Relaxed structures: Fm-3m Al(111) on P-3m1 Ag2BaS2(0001)

7 cells of Al(111) on 3 of Ag2BaS2(0001), with [2-31] along [1-100]; the film is strained by +1.3% and +1.3% in the plane and −0.9% along its normal. The learned potential PET-MAD placed the film on the substrate, for up to three pairs of terminations. DFT then relaxed up to 6 Å on each side of the interface, with the rest of the substrate held and the rest of the film rigid, and the same atoms of each slab alone.

The interface (Ag24Al42Ba12S24), relaxed in r2SCAN+rVV10:
102
Lattice="0 7.5389 0 -6.5289 -3.7695 0 0 0 53.76" pbc="T T F"
Ag -6.527 1.256 6.62
Ag -2.175 1.256 6.62
Ag -4.351 5.025 6.62
S -6.527 -1.257 7.093
S -4.351 2.513 7.093
S -2.175 6.282 7.093
Ba -4.35 0 9.022
Ba -6.527 3.77 9.022
Ba -2.174 3.77 9.022
S -6.526 1.255 10.865
S -2.174 1.255 10.865
S -4.35 5.025 10.865
Ag -2.176 -1.256 11.749
Ag -4.353 2.513 11.749
Ag 0 2.513 11.749
Ag -4.353 -2.513 13.529
Ag -2.176 1.256 13.529
Ag 0 5.026 13.529
S -2.176 -1.256 14.397
S -4.353 2.513 14.397
S 0 2.513 14.397
Ba -4.353 0 16.24
Ba 0 0 16.24
Ba -2.176 3.769 16.24
S -4.353 -2.513 18.083
S -2.176 1.256 18.083
S 0 5.026 18.083
Ag -2.176 -1.256 18.952
Ag -4.353 2.513 18.952
Ag 0 2.513 18.952
Ag -4.353 -2.513 20.732
Ag -2.176 1.256 20.732
Ag 0 5.026 20.732
S -2.176 -1.256 21.6
S -4.353 2.513 21.6
S 0 2.513 21.6
Ba -4.353 0 23.443
Ba 0 0 23.443
Ba -2.176 3.769 23.443
S -4.353 -2.513 25.286
S -2.176 1.256 25.286
S 0 5.026 25.286
Ag -2.176 -1.256 26.154
Ag -4.353 2.513 26.154
Ag 0 2.513 26.154
Ag -4.353 -2.513 27.934
Ag -2.176 1.256 27.934
Ag 0 5.026 27.934
S -2.17 -1.236 28.8
S -4.34 2.506 28.799
S -0.013 2.51 28.799
Ba -4.397 -0.034 30.638
Ba -6.465 3.755 30.645
Ba -2.183 3.835 30.634
S -2.174 1.263 32.23
S -6.527 1.264 32.511
S -4.336 -2.5 32.666
Ag -1.84 -0.857 33.661
Ag -4.167 1.995 33.682
Ag -0.555 2.647 33.68
Al -4.346 -2.503 35.005
Al -3.408 0.15 35.718
Al -0.58 0.761 35.712
Al -2.528 2.911 35.725
Al -6.106 -0.324 35.877
Al -5.354 2.427 35.881
Al -1.579 5.482 35.877
Al -5.906 -1.985 38.044
Al -3.147 -1.441 38.04
Al -2.188 1.256 38.009
Al -4.047 3.437 38.049
Al -4.951 0.749 38.101
Al -1.254 3.916 38.098
Al -0.368 6.666 38.101
Al -4.686 -0.905 40.367
Al -1.888 -0.366 40.367
Al -3.753 1.788 40.367
Al -0.955 2.326 40.367
Al -5.619 3.942 40.367
Al -2.82 4.48 40.367
Al -0.022 5.019 40.367
Al -4.375 -2.52 42.644
Al -6.24 -0.366 42.644
Al -3.442 0.172 42.644
Al -0.644 0.711 42.644
Al -5.308 2.326 42.644
Al -2.51 2.865 42.644
Al -1.577 5.557 42.644
Al -5.928 -1.983 44.917
Al -3.13 -1.445 44.917
Al -4.995 0.709 44.917
Al -2.197 1.248 44.917
Al -4.062 3.402 44.917
Al -1.264 3.94 44.917
Al -0.332 6.633 44.917
Al -4.68 -0.903 47.217
Al -1.882 -0.365 47.217
Al -3.747 1.789 47.217
Al -0.949 2.328 47.217
Al -5.613 3.943 47.217
Al -2.814 4.482 47.217
Al -0.016 5.02 47.217

The strained slab of Fm-3m Al(111) alone (Al42), relaxed in r2SCAN+rVV10:
42
Lattice="0 7.5389 0 -6.5289 -3.7695 0 0 0 25.6" pbc="T T F"
Al -4.332 -2.47 7.04
Al -6.197 -0.316 7.04
Al -3.399 0.222 7.04
Al -0.601 0.761 7.04
Al -5.265 2.376 7.04
Al -2.467 2.915 7.04
Al -1.534 5.607 7.04
Al -5.904 -1.942 9.358
Al -3.106 -1.404 9.358
Al -4.972 0.75 9.358
Al -2.174 1.289 9.358
Al -4.039 3.443 9.358
Al -1.241 3.981 9.358
Al -0.308 6.674 9.358
Al -4.661 -0.872 11.662
Al -1.863 -0.333 11.662
Al -6.527 1.282 11.662
Al -3.729 1.821 11.662
Al -0.931 2.359 11.662
Al -5.594 3.975 11.662
Al -2.796 4.513 11.662
Al -4.351 -2.487 13.939
Al -6.216 -0.333 13.939
Al -3.418 0.205 13.939
Al -0.62 0.744 13.939
Al -5.283 2.359 13.939
Al -2.485 2.898 13.939
Al -1.552 5.59 13.939
Al -5.903 -1.951 16.212
Al -3.105 -1.412 16.212
Al -4.971 0.742 16.212
Al -2.172 1.28 16.212
Al -4.038 3.434 16.212
Al -1.24 3.973 16.212
Al -0.307 6.665 16.212
Al -4.655 -0.87 18.512
Al -1.857 -0.332 18.512
Al -6.521 1.283 18.512
Al -3.723 1.822 18.512
Al -0.925 2.36 18.512
Al -5.588 3.976 18.512
Al -2.79 4.514 18.512
